Relaxed structures: monolayer PtTe2 on Nb(100)

The learned potential PET-MAD placed the sheet on the contact. DFT then relaxed the sheet and the contact's outer planes.

The sheet on a slab of the contact (Nb75Pt12Te24), relaxed in r2SCAN+rVV10:
111
Lattice="0 13.713 0 -11.8758 -6.8565 0 0 0 26.0356" pbc="T T F"
Nb -9.501 -4.571 7.037
Nb -7.125 -2.286 7.037
Nb -9.501 0 7.037
Nb -4.75 0 7.037
Nb 0 0 7.037
Nb -7.125 2.285 7.037
Nb -2.375 2.285 7.037
Nb -9.501 4.571 7.037
Nb -4.75 4.571 7.037
Nb 0 4.571 7.037
Nb -7.125 6.856 7.037
Nb -2.375 6.856 7.037
Nb -4.75 9.142 7.037
Nb 0 9.142 7.037
Nb -2.375 11.427 7.037
Nb -9.501 -2.286 8.472
Nb -4.75 -2.285 8.472
Nb -7.125 0 8.472
Nb -2.375 0 8.472
Nb -9.501 2.285 8.472
Nb -4.75 2.285 8.472
Nb 0 2.285 8.472
Nb -7.125 4.571 8.472
Nb -2.375 4.571 8.472
Nb -9.501 6.856 8.472
Nb -4.75 6.856 8.472
Nb 0 6.856 8.472
Nb -7.125 9.142 8.472
Nb -2.375 9.142 8.472
Nb 0 11.428 8.472
Nb -9.501 -4.571 10.141
Nb -7.125 -2.286 10.141
Nb -9.501 0 10.141
Nb -4.75 0 10.141
Nb 0 0 10.141
Nb -7.125 2.285 10.141
Nb -2.375 2.285 10.141
Nb -9.501 4.571 10.141
Nb -4.75 4.571 10.141
Nb 0 4.571 10.141
Nb -7.125 6.856 10.141
Nb -2.375 6.856 10.141
Nb -4.75 9.142 10.141
Nb 0 9.142 10.141
Nb -2.375 11.427 10.141
Nb 0 2.3 11.676
Nb -9.504 -2.289 11.837
Nb -4.736 -2.25 11.784
Nb -7.159 0.039 11.78
Nb -2.379 0.019 11.797
Nb -9.556 2.307 11.827
Nb -4.78 2.252 11.759
Nb -2.369 4.541 11.833
Nb -7.142 4.606 11.772
Nb -9.496 6.9 11.807
Nb -4.72 6.884 11.759
Nb -7.115 9.125 11.76
Nb -2.315 9.152 11.826
Nb -11.873 -0.059 11.948
Nb -0.001 11.501 11.886
Nb -7.124 -2.199 13.174
Nb -7.221 2.375 13.23
Nb -4.753 4.629 13.161
Nb -4.679 9.222 13.193
Nb -9.457 -4.527 13.321
Nb -2.458 2.229 13.264
Nb -11.869 -6.525 13.357
Nb -9.427 4.833 13.432
Nb -7.049 6.759 13.438
Nb -2.448 6.769 13.427
Nb -4.812 -0.139 13.528
Nb -9.414 -0.046 13.452
Nb -0.006 9.238 13.475
Nb -2.489 11.679 13.5
Nb -11.87 -2.963 13.759
Te -11.873 -0.463 14.932
Te -5.014 2.332 14.867
Te -6.851 9.216 14.871
Te -2.518 9.2 14.927
Te -9.371 2.401 15.018
Te -0.019 11.787 14.961
Te -4.255 5.843 15.635
Te -7.697 -1.042 15.676
Te -1.718 2.463 15.921
Te -10.035 -4.391 16.049
Te -8.201 5.951 16.031
Te -3.665 -1.086 16.086
Pt -9.867 0.291 16.742
Pt -2.05 7.059 16.687
Pt -5.871 0.208 17.067
Pt -3.834 3.638 17.082
Pt -6.021 7.157 17.117
Pt -8 -3.16 17.231
Pt -8.126 3.615 17.206
Pt -11.853 -3.149 17.393
Pt -10.151 7.058 17.36
Pt -1.952 0.361 17.541
Te -0.109 8.171 18.127
Pt -0.724 10.628 18.221
Te -7.902 1.283 18.309
Pt -3.525 10.521 18.287
Te -1.956 5.034 18.422
Te -3.895 8.026 18.364
Te -9.961 -1.752 18.474
Te -4.252 1.541 18.624
Te -5.965 4.172 18.554
Te -10.214 4.708 18.574
Te -7.483 8.506 18.804
Te -11.863 -5.465 18.937
Te -5.991 -2.684 18.92
Te -2.124 12.325 19.462

The sheet on a slab of the contact (Nb90Pt12Te24), relaxed in r2SCAN+rVV10:
126
Lattice="0 13.713 0 -11.8758 -6.8565 0 0 0 27.7101" pbc="T T F"
Nb -9.501 -2.286 7.057
Nb -4.75 -2.285 7.057
Nb -7.125 0 7.057
Nb -2.375 0 7.057
Nb -9.501 2.285 7.057
Nb -4.75 2.285 7.057
Nb 0 2.285 7.057
Nb -7.125 4.571 7.057
Nb -2.375 4.571 7.057
Nb -9.501 6.856 7.057
Nb -4.75 6.856 7.057
Nb 0 6.856 7.057
Nb -7.125 9.142 7.057
Nb -2.375 9.142 7.057
Nb 0 11.428 7.057
Nb -9.501 -4.571 8.506
Nb -7.125 -2.286 8.506
Nb -9.501 0 8.506
Nb -4.75 0 8.506
Nb 0 0 8.506
Nb -7.125 2.285 8.506
Nb -2.375 2.285 8.506
Nb -9.501 4.571 8.506
Nb -4.75 4.571 8.506
Nb 0 4.571 8.506
Nb -7.125 6.856 8.506
Nb -2.375 6.856 8.506
Nb -4.75 9.142 8.506
Nb 0 9.142 8.506
Nb -2.375 11.427 8.506
Nb -9.501 -2.286 10.137
Nb -4.75 -2.285 10.137
Nb -7.125 0 10.137
Nb -2.375 0 10.137
Nb -9.501 2.285 10.137
Nb -4.75 2.285 10.137
Nb 0 2.285 10.137
Nb -7.125 4.571 10.137
Nb -2.375 4.571 10.137
Nb -9.501 6.856 10.137
Nb -4.75 6.856 10.137
Nb 0 6.856 10.137
Nb -7.125 9.142 10.137
Nb -2.375 9.142 10.137
Nb 0 11.428 10.137
Nb -9.501 -4.571 11.867
Nb -7.125 -2.286 11.867
Nb -9.501 0 11.867
Nb -4.75 0 11.867
Nb 0 0 11.867
Nb -7.125 2.285 11.867
Nb -2.375 2.285 11.867
Nb -9.501 4.571 11.867
Nb -4.75 4.571 11.867
Nb 0 4.571 11.867
Nb -7.125 6.856 11.867
Nb -2.375 6.856 11.867
Nb -4.75 9.142 11.867
Nb 0 9.142 11.867
Nb -2.375 11.427 11.867
Nb -0.001 2.293 13.345
Nb -4.731 -2.258 13.425
Nb -7.147 0.025 13.432
Nb -4.763 2.26 13.419
Nb -7.149 4.593 13.432
Nb -4.734 6.872 13.422
Nb -7.126 9.121 13.412
Nb -9.513 -2.294 13.473
Nb -2.374 0.021 13.45
Nb -9.548 2.298 13.482
Nb -2.363 4.561 13.478
Nb -9.5 6.883 13.462
Nb -2.332 9.15 13.468
Nb 0 11.491 13.525
Nb -0.001 6.804 13.559
Nb -7.129 -2.229 14.884
Nb -7.195 2.345 14.935
Nb -4.734 4.619 14.89
Nb -4.689 9.191 14.895
Nb -9.497 -4.567 15.038
Nb -2.406 2.255 15.006
Nb -11.874 -6.477 15.095
Nb -9.425 -0.092 15.125
Nb -4.792 -0.113 15.126
Nb -9.459 4.769 15.109
Nb -7.088 6.755 15.1
Nb -2.465 6.782 15.13
Nb -2.433 11.617 15.095
Nb -0.02 9.181 15.185
Nb -0.003 4.072 15.256
Te -4.98 2.313 16.574
Te -0.005 6.475 16.633
Te -6.867 9.176 16.56
Te -0.027 11.764 16.649
Te -9.372 2.334 16.692
Te -2.564 9.211 16.693
Te -7.707 -1.064 17.356
Te -4.164 5.796 17.368
Te -10.125 -4.472 17.727
Te -3.591 -0.967 17.654
Te -1.658 2.445 17.659
Te -8.207 5.861 17.656
Pt -9.816 0.207 18.503
Pt -2.05 7.02 18.512
Pt -7.982 -3.273 18.82
Pt -5.832 0.094 18.831
Pt -3.794 3.586 18.821
Pt -6.022 7.035 18.774
Pt -8.084 3.546 18.864
Pt -3.482 10.47 19.1
Pt -11.827 -3.22 19.226
Pt -1.896 0.33 19.235
Pt -9.989 7.033 19.213
Pt -0.606 10.646 19.349
Te -0.032 8.175 19.803
Te -7.851 1.251 20.04
Te -5.811 -2.545 20.143
Te -3.999 8.108 20.067
Te -9.859 -1.855 20.211
Te -5.949 4.21 20.208
Te -10.178 4.576 20.22
Te -1.927 4.983 20.215
Te -4.192 1.479 20.345
Te -7.717 8.289 20.323
Te -11.835 -5.583 20.738
Te -2.125 12.002 20.851
